Relaxed structures from a DFT study of interstitial Ni at the As core of the 90° Shockley partial in GaAs (F-43m)

They can include metastable forms and reference structures, such as a clean host or a free molecule. Learned potentials proposed many of the starting structures, and made any amorphous part.

The defect in the dipole's cell (As288Ga288Ni, charge -1, net moment 1 μB), relaxed in r2SCAN:
577
Lattice="19.6274 -19.6999 0.0151 21.968 19.6999 -0.0305 0 0 16.0337" pbc="T T T"
As 22.623 -13.534 0.006
As 10.973 -10.281 0.011
As 17.961 -10.26 0.006
As 24.883 -10.224 0.002
Ga 20.282 -9.44 0.006
As 20.317 -6.982 0.01
As 27.216 -6.966 0.003
Ga 15.697 -6.15 0
Ga 22.633 -6.154 0.009
Ga 29.525 -6.166 0.018
Ga 8.599 -6.119 0.012
As 36.268 -3.819 -0.002
As 8.508 -3.661 0.014
As 15.825 -3.692 -0.003
As 22.743 -3.697 0.013
As 29.613 -3.707 0.029
Ga 3.821 -2.863 0.009
Ga 18.183 -2.875 0.005
Ga 25.057 -2.863 0.016
As 18.514 -0.43 0.005
As 25.3 -0.406 0.026
Ga 1.126 0.416 0.017
Ga 20.83 0.42 -0.005
As 35.428 2.775 -0.002
As 21.124 2.867 0.003
As 28.094 2.872 0.012
As 14.352 3.003 -0.008
Ga 16.634 3.749 0.002
Ga 23.453 3.708 0.008
As 30.571 6.085 0.018
As 16.707 6.184 0.004
As 23.572 6.163 0.001
Ga 32.917 6.918 -0.015
Ga 19.001 6.988 -0.002
Ga 25.901 6.982 0.005
As 19.026 9.433 -0.003
As 25.943 9.442 -0.004
Ga 14.432 10.214 0.017
Ga 21.322 10.263 -0.01
Ga 28.271 10.261 0.003
As 21.289 12.716 -0.017
As 28.249 12.726 -0.012
Ga 16.706 13.451 -0.01
Ga 23.589 13.544 -0.018
Ga 18.88 16.788 -0.02
As 3.465 -0.412 0.074
Ga 7.912 0.402 0.054
Ga 27.597 0.466 0.053
Ga 30.523 3.59 0.057
As 14.414 12.651 0.05
Ga 31.93 -2.921 0.167
Ga 13.88 0.62 0.273
As 32.505 -0.521 0.533
Ga 11.637 0.613 1.304
As 34.746 -0.627 1.768
Ga 12.178 -6.057 1.94
As 12.24 -3.573 1.851
As 10.962 2.936 1.896
Ga 8.702 7.023 1.945
As 16.978 -16.825 2
Ga 19.28 -15.988 2.009
As 19.166 -13.535 2.008
As 26.045 -13.498 1.988
Ga 14.46 -12.758 2.009
Ga 21.472 -12.714 2.008
As 14.461 -10.273 2.005
As 21.438 -10.258 2.007
As 28.308 -10.245 1.99
Ga 30.618 -9.492 1.999
Ga 9.815 -9.402 2.019
Ga 16.794 -9.441 2.013
Ga 23.741 -9.427 2.008
As 30.613 -7.065 2.006
As 16.835 -6.972 2.02
As 23.771 -6.975 2.009
As 9.83 -6.906 2.01
Ga 19.171 -6.158 2.017
Ga 26.078 -6.163 2.004
As 5.034 -3.667 2.021
As 19.292 -3.698 2.026
As 26.169 -3.708 2.006
Ga 35.133 -3.03 2.002
Ga 21.625 -2.863 2.019
Ga 28.472 -2.908 2.011
Ga 14.681 -2.813 1.982
As 28.764 -0.454 1.96
As 21.886 -0.41 2.032
Ga 17.488 0.406 2.038
Ga 24.205 0.442 2.023
Ga 39.326 0.427 1.98
As 4.238 2.875 1.996
As 17.705 2.863 2.007
As 24.594 2.882 2.017
Ga 34.135 3.552 1.988
Ga 20.006 3.695 2.012
Ga 26.964 3.701 2.034
Ga 6.49 3.76 1.959
Ga 13.204 3.825 1.969
As 20.122 6.149 2.004
As 34.091 6.058 1.984
As 13.264 6.245 2
As 27.066 6.161 2.015
Ga 29.425 6.941 2.031
Ga 15.57 6.985 2.007
Ga 22.429 6.987 2.006
As 15.583 9.419 2.015
As 22.472 9.444 1.998
As 29.458 9.43 2.007
Ga 17.876 10.231 2.004
Ga 24.785 10.275 1.999
As 17.849 12.673 2.002
As 24.767 12.735 1.99
Ga 20.13 13.517 1.991
Ga 27.084 13.573 1.994
As 20.033 15.968 1.981
Ga 22.306 16.814 1.978
As 22.002 19.271 1.989
Ga 32.899 -6.276 2.089
Ga 7.353 -2.789 2.06
As 15.199 -0.402 2.063
Ga 4.661 0.428 2.063
As 31.684 2.768 2.097
As 32.869 -3.847 2.192
As 7.042 -0.334 2.201
Ga 31.075 0.36 2.319
As 11.748 -0.361 3.632
Ga 35.745 0.404 3.837
Ga 11.191 -2.752 3.911
As 38.125 -0.432 3.911
Ga 27.66 0.402 3.939
Ga 9.852 3.81 3.925
As 9.842 6.242 3.942
As 20.439 -16.823 4.013
Ga 22.73 -15.991 4.018
As 15.674 -13.548 4.008
As 22.617 -13.54 4.013
Ga 17.995 -12.721 4.011
Ga 24.908 -12.715 4.008
As 10.979 -10.269 4.019
As 17.97 -10.261 4.012
As 24.866 -10.268 4.009
Ga 27.161 -9.467 4
Ga 13.302 -9.395 4.001
Ga 20.289 -9.441 4.012
As 20.329 -6.983 4.014
As 27.162 -7.034 4.009
As 13.322 -6.904 3.981
Ga 29.472 -6.316 4.009
Ga 22.643 -6.15 4.012
Ga 15.678 -6.114 4.023
Ga 8.678 -6.005 4.022
As 29.465 -3.903 3.998
As 36.263 -3.78 4.017
As 22.762 -3.695 4.013
As 15.771 -3.647 4.035
As 8.704 -3.496 4.028
Ga 3.8 -2.874 4.015
Ga 18.151 -2.854 4.03
Ga 25.077 -2.865 4.009
As 3.465 -0.419 4.019
As 25.343 -0.413 3.999
Ga 1.153 0.424 3.999
Ga 14.043 0.397 4.049
As 28.136 2.835 4.031
As 35.417 2.846 3.973
As 14.274 2.872 3.959
As 21.131 2.872 4.019
As 7.57 3.004 3.99
Ga 16.57 3.68 4.003
Ga 23.459 3.715 4.018
Ga 37.75 3.693 3.967
As 16.676 6.133 4.007
As 23.582 6.174 4.01
Ga 32.935 6.936 3.997
Ga 12.133 7.027 4.003
Ga 18.976 6.955 4.006
Ga 25.912 7.004 4.012
As 19.015 9.404 4.003
As 12.129 9.454 4.008
As 25.965 9.47 4.002
Ga 14.441 10.2 4.024
Ga 21.311 10.248 4.002
Ga 28.299 10.306 4.001
As 21.284 12.701 3.994
As 28.309 12.789 3.993
Ga 16.702 13.475 4.007
Ga 23.582 13.533 3.992
As 23.475 15.986 3.983
Ga 18.873 16.815 3.97
As 18.484 -0.408 4.098
Ga 20.819 0.423 4.065
Ga 30.567 3.603 4.102
As 30.588 6.094 4.057
As 14.43 12.628 4.051
Ga 31.686 -3.034 4.197
Ga 8.075 0.616 4.288
As 31.165 -0.631 4.682
Ga 10.31 0.605 5.329
As 28.889 -0.603 5.793
As 34.83 -0.48 5.873
Ga 39.276 0.417 5.925
As 10.934 2.931 5.907
As 16.96 -16.828 6.008
Ga 19.27 -15.997 6.016
As 19.16 -13.541 6.019
As 26.042 -13.496 6.027
Ga 14.506 -12.708 6.013
Ga 21.467 -12.721 6.02
As 21.433 -10.264 6.019
As 14.484 -10.239 6.003
As 28.309 -10.249 6.004
Ga 30.611 -9.469 6.03
Ga 9.818 -9.397 6.023
Ga 16.816 -9.426 6.015
Ga 23.734 -9.436 6.013
As 16.856 -6.966 6.012
As 23.761 -6.986 6.018
As 30.608 -7.04 6.037
As 9.829 -6.905 6.025
Ga 19.19 -6.153 6.018
Ga 26.067 -6.188 6.016
Ga 12.175 -6.056 6.006
As 5.011 -3.697 6.012
As 19.319 -3.698 6.017
As 26.14 -3.741 6.02
As 12.227 -3.568 6.005
Ga 28.444 -3.006 5.99
Ga 21.656 -2.862 6.022
Ga 35.097 -2.945 5.99
Ga 7.315 -2.811 6.013
As 21.982 -0.415 6.034
Ga 24.307 0.439 6.023
As 4.232 2.881 6.013
As 17.678 2.863 6.018
As 24.609 2.887 6.018
Ga 13.223 3.721 5.973
Ga 19.993 3.689 6.015
Ga 26.968 3.702 6.006
Ga 34.235 3.679 6.014
Ga 6.495 3.763 6.019
As 20.114 6.145 6.013
As 34.153 6.145 5.999
As 13.25 6.172 5.993
As 27.07 6.165 6.013
Ga 8.706 7.012 5.965
Ga 15.552 6.955 6.011
Ga 22.423 6.982 6.01
Ga 29.414 6.981 6.029
As 15.578 9.393 6.021
As 22.468 9.437 6.006
As 29.454 9.456 6.011
Ga 17.873 10.214 6.004
Ga 24.781 10.266 6.004
As 17.854 12.657 5.996
As 24.758 12.721 5.996
Ga 20.128 13.526 5.993
Ga 27.073 13.55 5.992
As 20.029 15.983 5.977
Ga 22.306 16.827 5.983
As 22.001 19.286 5.965
Ga 32.911 -6.29 6.065
As 32.883 -3.862 6.121
Ga 14.634 -2.783 6.062
As 6.76 -0.4 6.094
Ga 4.484 0.419 6.056
Ga 17.294 0.419 6.088
As 31.907 2.815 6.111
As 14.907 -0.331 6.206
Ga 32.589 0.424 6.347
As 10.202 -0.386 7.636
Ga 10.817 -2.775 7.913
Ga 35.945 0.375 7.855
Ga 9.867 3.78 7.928
As 20.429 -16.824 8.025
Ga 22.719 -15.992 8.027
As 15.677 -13.539 8.022
As 22.621 -13.534 8.025
Ga 17.997 -12.713 8.026
Ga 24.903 -12.671 8.018
As 10.982 -10.257 8.032
As 17.97 -10.252 8.025
As 24.88 -10.227 8.02
Ga 13.314 -9.42 8.012
Ga 20.29 -9.433 8.025
Ga 27.184 -9.422 8.008
As 20.33 -6.973 8.028
As 27.209 -6.975 8.022
As 13.356 -6.946 7.989
Ga 29.515 -6.183 8.039
Ga 8.6 -6.118 8.032
Ga 15.704 -6.142 8.019
Ga 22.649 -6.146 8.027
As 36.256 -3.804 7.971
As 8.509 -3.66 8.033
As 15.83 -3.686 8.015
As 22.776 -3.687 8.029
As 29.575 -3.727 8.034
Ga 3.822 -2.862 8.027
Ga 18.189 -2.87 8.024
Ga 25.101 -2.853 8.026
As 18.521 -0.425 8.023
As 25.513 -0.412 7.966
As 38.247 -0.441 7.956
Ga 1.124 0.418 8.036
Ga 20.841 0.421 8.01
Ga 27.918 0.424 7.953
As 35.442 2.813 8
As 7.626 2.884 8
As 21.128 2.87 8.018
As 28.18 2.869 7.985
As 14.348 3.004 8.011
Ga 23.457 3.711 8.014
Ga 37.752 3.7 7.997
Ga 16.629 3.754 8.021
As 30.595 6.12 8.021
As 9.836 6.215 7.965
As 16.703 6.188 8.022
As 23.574 6.165 8.015
Ga 12.132 6.995 7.996
Ga 18.997 6.99 8.016
Ga 25.903 6.983 8.014
Ga 32.94 6.952 8.006
As 12.129 9.428 8.01
As 19.025 9.433 8.014
As 25.945 9.443 8.011
Ga 14.437 10.191 8.025
Ga 21.32 10.266 8.008
Ga 28.272 10.265 8.018
As 14.424 12.62 8.046
As 21.29 12.718 8
As 28.25 12.728 8.005
Ga 16.702 13.457 7.989
Ga 23.59 13.547 8
As 23.488 16.001 7.989
Ga 18.871 16.795 7.979
As 3.464 -0.411 8.094
Ga 7.914 0.402 8.074
Ga 30.586 3.639 8.057
Ga 31.899 -3.023 8.179
Ga 13.874 0.623 8.294
As 32.466 -0.63 8.587
Ga 11.635 0.614 9.326
As 34.743 -0.635 9.718
As 12.241 -3.572 9.87
As 10.96 2.937 9.915
As 16.974 -16.827 10.024
Ga 19.277 -15.989 10.031
As 19.165 -13.535 10.029
As 26.044 -13.495 10.007
Ga 14.464 -12.755 10.028
Ga 21.472 -12.712 10.028
As 14.465 -10.271 10.024
As 21.443 -10.255 10.027
As 28.305 -10.241 10.01
Ga 30.609 -9.478 10.027
Ga 9.818 -9.401 10.043
Ga 16.798 -9.438 10.031
Ga 23.746 -9.421 10.028
As 16.841 -6.969 10.037
As 23.783 -6.968 10.03
As 30.607 -7.047 10.04
As 9.831 -6.905 10.031
Ga 19.178 -6.154 10.032
Ga 12.179 -6.056 9.96
Ga 26.09 -6.15 10.027
As 5.033 -3.667 10.04
As 19.307 -3.694 10.039
As 26.199 -3.693 10.031
Ga 35.131 -3.051 9.984
Ga 21.646 -2.858 10.028
Ga 28.511 -2.891 10.048
Ga 14.681 -2.812 9.998
As 21.954 -0.409 10.011
As 28.848 -0.439 10.029
Ga 24.307 0.431 9.961
Ga 39.29 0.421 9.982
As 4.238 2.876 10.015
As 17.705 2.867 10.023
As 24.618 2.878 10.007
Ga 34.143 3.555 10.005
Ga 20.007 3.698 10.024
Ga 26.988 3.683 10.006
Ga 6.49 3.762 9.978
Ga 13.202 3.825 9.988
As 27.076 6.15 10.011
As 34.099 6.061 10.003
As 13.264 6.245 10.02
As 20.122 6.152 10.02
Ga 29.428 6.947 10.038
Ga 8.701 7.026 9.966
Ga 15.57 6.987 10.027
Ga 22.429 6.988 10.019
As 15.581 9.42 10.036
As 22.471 9.445 10.014
As 29.459 9.434 10.021
Ga 17.873 10.235 10.017
Ga 24.786 10.274 10.014
As 17.843 12.678 10.007
As 24.766 12.734 10.007
Ga 20.124 13.521 10.003
Ga 27.083 13.572 10.013
As 20.023 15.972 9.986
Ga 22.298 16.816 9.989
As 21.978 19.273 9.995
Ga 32.916 -6.337 10.086
Ga 7.352 -2.79 10.079
As 15.2 -0.401 10.079
Ga 4.659 0.428 10.081
Ga 17.487 0.409 10.051
As 31.692 2.815 10.1
As 32.902 -3.931 10.168
As 7.041 -0.335 10.219
Ga 31.141 0.421 10.329
As 11.749 -0.362 11.651
Ga 11.191 -2.753 11.929
As 38.113 -0.445 11.925
Ga 35.703 0.334 11.906
Ga 27.628 0.451 11.945
Ga 9.852 3.811 11.943
As 20.441 -16.822 12.031
Ga 22.731 -15.987 12.036
As 15.658 -13.571 12.028
As 22.623 -13.533 12.031
Ga 17.983 -12.733 12.032
Ga 24.915 -12.7 12.026
As 10.978 -10.285 12.041
As 17.964 -10.271 12.03
As 24.882 -10.248 12.029
Ga 13.298 -9.405 12.021
Ga 20.285 -9.445 12.031
Ga 27.179 -9.429 12.02
As 20.328 -6.986 12.031
As 27.199 -6.983 12.033
As 13.322 -6.912 11.999
Ga 29.506 -6.204 12.044
Ga 15.676 -6.118 12.039
Ga 22.643 -6.15 12.03
Ga 8.676 -6.006 12.041
As 36.261 -3.785 12.018
As 22.768 -3.694 12.03
As 15.773 -3.65 12.049
As 8.704 -3.497 12.046
Ga 3.793 -2.875 12.031
Ga 18.154 -2.854 12.038
Ga 25.087 -2.864 12.028
As 3.455 -0.419 12.031
As 25.329 -0.408 12
Ga 1.139 0.422 12.007
Ga 20.846 0.419 12.044
As 35.39 2.785 11.989
As 14.276 2.871 11.975
As 21.139 2.869 12.023
As 28.115 2.866 12.041
As 7.57 3.005 12.007
Ga 16.571 3.682 12.021
Ga 23.469 3.705 12.016
Ga 37.723 3.665 11.993
As 16.676 6.137 12.028
As 9.843 6.244 11.961
As 23.587 6.166 12.017
Ga 32.93 6.912 12.022
Ga 12.133 7.03 12.021
Ga 18.976 6.959 12.022
Ga 25.917 6.992 12.017
As 19.012 9.41 12.018
As 12.129 9.457 12.026
As 25.967 9.461 12.013
Ga 14.442 10.202 12.05
Ga 21.308 10.249 12.017
Ga 28.299 10.301 12.019
As 21.278 12.703 12.009
As 28.309 12.785 12.01
Ga 16.7 13.475 12.015
Ga 23.577 13.533 12.007
As 23.467 15.987 11.997
Ga 18.871 16.81 11.983
As 29.569 -3.758 12.053
As 18.503 -0.41 12.096
Ga 14.045 0.396 12.065
Ga 30.544 3.613 12.124
As 30.576 6.1 12.068
As 14.43 12.626 12.079
Ga 31.854 -2.954 12.157
As 32.295 -0.549 12.228
Ga 8.075 0.616 12.305
Ga 10.31 0.606 13.345
Ga 30.699 0.136 13.889
Ga 39.27 0.405 13.942
As 10.936 2.93 13.923
As 16.952 -16.84 14.027
Ga 19.262 -16.003 14.033
As 19.156 -13.546 14.036
As 26.044 -13.492 14.043
Ga 14.458 -12.767 14.031
Ga 21.465 -12.722 14.036
As 14.461 -10.281 14.019
As 21.433 -10.265 14.036
As 28.313 -10.239 14.02
Ga 16.795 -9.451 14.031
Ga 30.612 -9.454 14.042
Ga 9.815 -9.406 14.041
Ga 23.735 -9.432 14.03
As 16.843 -6.985 14.027
As 23.762 -6.982 14.037
As 9.828 -6.911 14.041
Ga 19.178 -6.164 14.032
Ga 26.066 -6.175 14.038
Ga 12.174 -6.061 14.022
As 5.008 -3.699 14.026
As 19.307 -3.707 14.029
As 26.145 -3.728 14.049
As 12.227 -3.572 14.021
Ga 35.15 -2.977 14.035
Ga 21.642 -2.87 14.032
Ga 7.312 -2.811 14.028
As 28.466 -0.512 14.042
As 34.908 -0.547 14.012
As 21.952 -0.421 14.038
Ga 24.262 0.444 14.026
As 4.234 2.882 14.028
As 17.684 2.861 14.031
As 24.591 2.886 14.033
Ga 34.157 3.512 14.031
Ga 13.226 3.72 13.988
Ga 20.001 3.684 14.025
Ga 26.943 3.708 14.036
Ga 6.496 3.766 14.035
As 34.098 6.034 14.022
As 20.117 6.143 14.026
As 13.253 6.17 14.007
As 27.061 6.168 14.032
Ga 8.708 7.02 13.98
Ga 15.552 6.961 14.033
Ga 22.428 6.975 14.022
As 15.576 9.401 14.049
As 22.468 9.433 14.019
As 29.451 9.447 14.031
Ga 17.871 10.22 14.023
Ga 24.782 10.259 14.018
As 17.847 12.662 14.015
As 24.755 12.717 14.01
Ga 20.124 13.525 14.011
Ga 27.07 13.547 14.008
As 20.022 15.979 13.996
Ga 22.3 16.825 14
As 21.999 19.284 13.98
As 30.617 -7.021 14.052
Ga 32.915 -6.259 14.093
Ga 28.454 -2.974 14.054
Ga 14.636 -2.785 14.075
As 6.757 -0.4 14.108
Ga 4.479 0.418 14.067
Ga 17.308 0.416 14.093
As 31.732 2.656 14.137
Ga 29.41 6.97 14.055
As 32.907 -3.834 14.153
As 14.917 -0.333 14.217
Ni 32.84 0.412 14.455
As 10.201 -0.387 15.651
Ga 10.817 -2.776 15.927
Ga 9.868 3.78 15.942
As 20.431 -16.826 16.039
Ga 22.72 -15.993 16.041
As 15.666 -13.551 16.038
Ga 17.988 -12.721 16.04
Ga 24.905 -12.668 16.034
Ga 13.303 -9.436 16.025
Ga 27.188 -9.415 16.024
As 13.35 -6.958 16.004
As 38.297 -0.45 16.001
Ga 35.999 0.348 15.965
As 7.627 2.885 16.014
Ga 37.731 3.69 16.009
As 9.838 6.216 15.978
Ga 12.135 6.994 16.007
As 12.133 9.426 16.016
As 23.487 15.999 16.005
